Relaxed structures: I4/mmm In(001) on Pna21 ZnSiN2(010)

5 cells of In(001) on 2 of ZnSiN2(010), with [2-10] along [101]; the film is strained by +0.0% and −4.0% in the plane and +4.5% along its normal. The learned potential PET-MAD placed the film on the substrate, for up to three pairs of terminations. DFT then relaxed up to 6 Å on each side of the interface, with the rest of the substrate held and the rest of the film rigid, and the same atoms of each slab alone.

The interface (In25N48Si24Zn24), relaxed in r2SCAN+rVV10:
121
Lattice="5.0186 5.2289 0 -5.0186 5.2289 0 0 0 43.2" pbc="T T F"
N -1.998 2.119 6.819
N -1.998 7.348 6.819
Zn -0.121 2.077 7.112
Zn -0.121 7.306 7.112
N -4.219 5.558 7.219
N 0.799 5.558 7.219
Si -2.594 5.904 7.326
Si 2.425 5.904 7.326
N -1.724 4.924 8.41
N 3.295 4.924 8.41
Zn -2.519 3.094 8.502
Zn 2.499 3.094 8.502
Si 0.018 4.845 8.574
Si 0.018 10.074 8.574
N 0.479 3.181 8.749
N 0.479 8.41 8.749
N 0.472 0.561 9.99
N 0.472 5.79 9.99
Si -0.008 2.239 10.147
Si -0.008 7.468 10.147
Zn -2.51 5.676 10.19
Zn 2.509 5.676 10.19
N -1.747 2.33 10.294
N -1.747 7.559 10.294
N 0.766 2.91 11.545
N 0.766 8.138 11.545
Si -2.514 2.994 11.699
Si 2.505 2.994 11.699
Zn 0 4.793 11.706
Zn 0 10.021 11.706
N -2.033 4.665 11.87
N 2.985 4.665 11.87
N -2.033 7.28 13.095
N 2.985 7.28 13.095
Zn 0 2.178 13.267
Si -2.513 5.609 13.263
Si 2.506 5.609 13.263
Zn 0 7.407 13.267
N -4.248 5.52 13.427
N 0.771 5.52 13.427
N -1.739 4.938 14.661
N 3.28 4.938 14.661
Zn -2.509 3.051 14.821
Zn 2.51 3.051 14.821
Si -0.003 4.849 14.825
Si -0.003 10.078 14.825
N 0.476 3.178 14.992
N 0.476 8.407 14.992
N 0.476 0.563 16.218
N 0.476 5.792 16.218
Si -0.003 2.235 16.385
Zn -2.509 5.665 16.389
Zn 2.51 5.665 16.389
Si -0.003 7.463 16.385
N -1.739 2.323 16.549
N -1.739 7.552 16.549
N 0.771 2.906 17.783
N 0.771 8.134 17.783
Si -2.513 2.994 17.947
Si 2.506 2.994 17.947
Zn 0 4.792 17.943
Zn 0 10.021 17.943
N -2.033 4.665 18.114
N 2.985 4.665 18.114
N -2.03 7.282 19.339
N 2.988 7.282 19.338
Zn -0.001 2.179 19.504
Si -2.511 5.611 19.505
Si 2.509 5.611 19.51
Zn 0 7.412 19.512
N -4.249 5.525 19.675
N 0.771 5.528 19.665
N -1.734 4.936 20.895
N 3.276 4.944 20.913
Zn -2.511 3.054 21.053
Zn 2.512 3.061 21.057
Si 0 4.853 21.061
Si -0.01 10.085 21.074
N 0.476 3.178 21.224
N 0.479 8.416 21.24
N 0.469 0.568 22.48
N 0.499 5.807 22.453
Si -0.017 2.24 22.617
Zn -2.523 5.677 22.606
Si 0.009 7.468 22.632
Zn 2.515 5.653 22.691
N -1.749 2.311 22.777
N -1.73 7.538 22.771
N 0.726 2.954 24.006
N 0.815 8.161 24.028
Zn -0.047 4.81 24.118
Si 2.466 2.981 24.155
Si -2.466 3.103 24.152
Zn -0.059 9.992 24.182
N 2.994 4.599 24.339
N -2.009 4.743 24.286
In -2.347 6.208 25.928
In -0.535 2.423 26.038
In 0.339 7.345 26.173
In 2.555 5.338 26.358
In -4.615 4.862 27.291
In 0.112 4.528 28.007
In -2.317 5.905 29.003
In 2.985 3.757 29.108
In 1.234 7.49 29.202
In -0.606 1.666 29.297
In 1.204 2.587 31.726
In -1.807 3.633 31.726
In 2.208 5.724 31.726
In -0.803 6.77 31.726
In 0.2 9.908 31.726
In -0.806 1.533 34.145
In 3.209 3.625 34.145
In 0.198 4.671 34.145
In -2.813 5.716 34.145
In 1.202 7.808 34.145
In 1.201 2.582 36.576
In -1.81 3.627 36.576
In 2.205 5.719 36.576
In -0.806 6.765 36.576
In 0.197 9.902 36.576

The strained slab of I4/mmm In(001) alone (In25), relaxed in r2SCAN+rVV10:
25
Lattice="5.0186 5.2289 0 -5.0186 5.2289 0 0 0 23.04" pbc="T T F"
In 1.247 2.729 6.408
In -1.764 3.775 6.408
In 2.251 5.867 6.408
In -0.76 6.912 6.408
In 0.243 10.05 6.408
In -0.76 1.683 8.915
In 3.255 3.775 8.915
In 0.244 4.82 8.915
In -2.768 5.866 8.915
In 1.247 7.958 8.915
In 1.252 2.734 11.519
In -1.759 3.78 11.519
In 2.256 5.871 11.519
In -0.755 6.917 11.519
In 0.249 10.054 11.519
In -0.758 1.68 13.939
In 3.257 3.772 13.939
In 0.246 4.817 13.939
In -2.765 5.863 13.939
In 1.25 7.955 13.939
In 1.249 2.728 16.369
In -1.762 3.774 16.369
In 2.253 5.866 16.369
In -0.758 6.912 16.369
In 0.246 10.049 16.369

The interface (In25N48Si24Zn24), relaxed in r2SCAN+rVV10:
121
Lattice="5.0186 5.2289 0 -5.0186 5.2289 0 0 0 43.2" pbc="T T F"
N 0.751 2.886 6.804
N 0.751 8.115 6.804
Zn -0.104 4.562 7.117
Zn -0.104 9.791 7.117
N -2.015 4.673 7.189
N 3.003 4.673 7.189
Si -2.733 3.154 7.289
Si 2.286 3.154 7.289
N -2.016 7.276 8.376
N 3.003 7.276 8.376
Zn -0.007 2.131 8.483
Si -2.521 5.614 8.546
Si 2.498 5.614 8.546
Zn -0.007 7.36 8.483
N -4.255 5.513 8.721
N 0.764 5.513 8.721
N -1.745 4.958 9.969
N 3.273 4.958 9.969
Si -0.004 4.846 10.131
Si -0.004 10.075 10.131
Zn -2.512 3.071 10.157
Zn 2.506 3.071 10.157
N 0.473 3.169 10.278
N 0.473 8.397 10.278
N 0.478 0.561 11.521
N 0.478 5.79 11.521
Si 0 2.233 11.678
Zn -2.51 5.668 11.696
Zn 2.509 5.668 11.696
Si 0 7.462 11.678
N -1.739 2.323 11.844
N -1.739 7.552 11.844
N 0.771 2.906 13.079
N 0.771 8.134 13.079
Si -2.513 2.994 13.242
Si 2.506 2.994 13.242
Zn 0 4.792 13.238
Zn 0 10.021 13.238
N -2.033 4.665 13.41
N 2.985 4.665 13.41
N -2.033 7.28 14.635
N 2.985 7.28 14.635
Zn 0 2.178 14.806
Si -2.513 5.609 14.802
Si 2.506 5.609 14.802
Zn 0 7.407 14.806
N -4.248 5.52 14.966
N 0.771 5.52 14.966
N -1.739 4.938 16.201
N 3.28 4.938 16.201
Zn -2.509 3.051 16.36
Zn 2.51 3.051 16.36
Si -0.003 4.849 16.365
Si -0.003 10.078 16.365
N 0.476 3.178 16.532
N 0.476 8.407 16.532
N 0.476 0.563 17.757
N 0.476 5.792 17.757
Si -0.003 2.235 17.924
Zn -2.509 5.665 17.929
Zn 2.51 5.665 17.929
Si -0.003 7.463 17.924
N -1.739 2.323 18.088
N -1.739 7.552 18.088
N 0.767 2.906 19.322
N 0.765 8.136 19.325
Si -2.517 2.992 19.486
Si 2.504 2.99 19.489
Zn -0.006 4.791 19.476
Zn -0.001 10.019 19.485
N 2.984 4.662 19.646
N -2.039 4.665 19.655
N -2.042 7.278 20.884
N 2.979 7.272 20.872
Zn -0.01 2.16 21.031
Si -2.523 5.609 21.047
Si 2.5 5.602 21.033
Zn -0.013 7.414 21.055
N -4.257 5.512 21.225
N 0.761 5.524 21.201
N 3.277 4.91 22.43
N -1.756 4.931 22.451
Zn -2.532 3.056 22.601
Si -0.021 4.831 22.584
Si -0.01 10.075 22.635
Zn 2.509 3.034 22.655
N 0.468 3.168 22.735
N 0.473 8.405 22.792
N 0.467 0.612 24.022
N 0.477 5.72 24
Zn 2.449 5.73 24.037
Si -0.111 2.281 24.128
Zn -2.551 5.746 24.142
Si -0.011 7.419 24.181
N -1.811 2.263 24.275
N -1.719 7.508 24.321
In 0.161 4.339 25.917
In 1.867 8.09 25.965
In -0.055 10.396 26.245
In 2.768 2.943 26.341
In -2.223 5.419 27.379
In 2.286 5.83 27.803
In 0.178 1.254 29.078
In 0.062 4.316 29.07
In 1.83 8.517 29.288
In -1.346 8.646 29.274
In 1.901 2.847 31.809
In -1.11 3.893 31.809
In -4.121 4.938 31.809
In 2.905 5.984 31.809
In -0.106 7.03 31.809
In -0.109 1.793 34.229
In 0.895 4.93 34.229
In -2.116 5.976 34.229
In 1.899 8.068 34.229
In -1.112 9.114 34.229
In 1.898 2.841 36.659
In -1.113 3.887 36.659
In -4.124 4.933 36.659
In 2.902 5.979 36.659
In -0.109 7.025 36.659
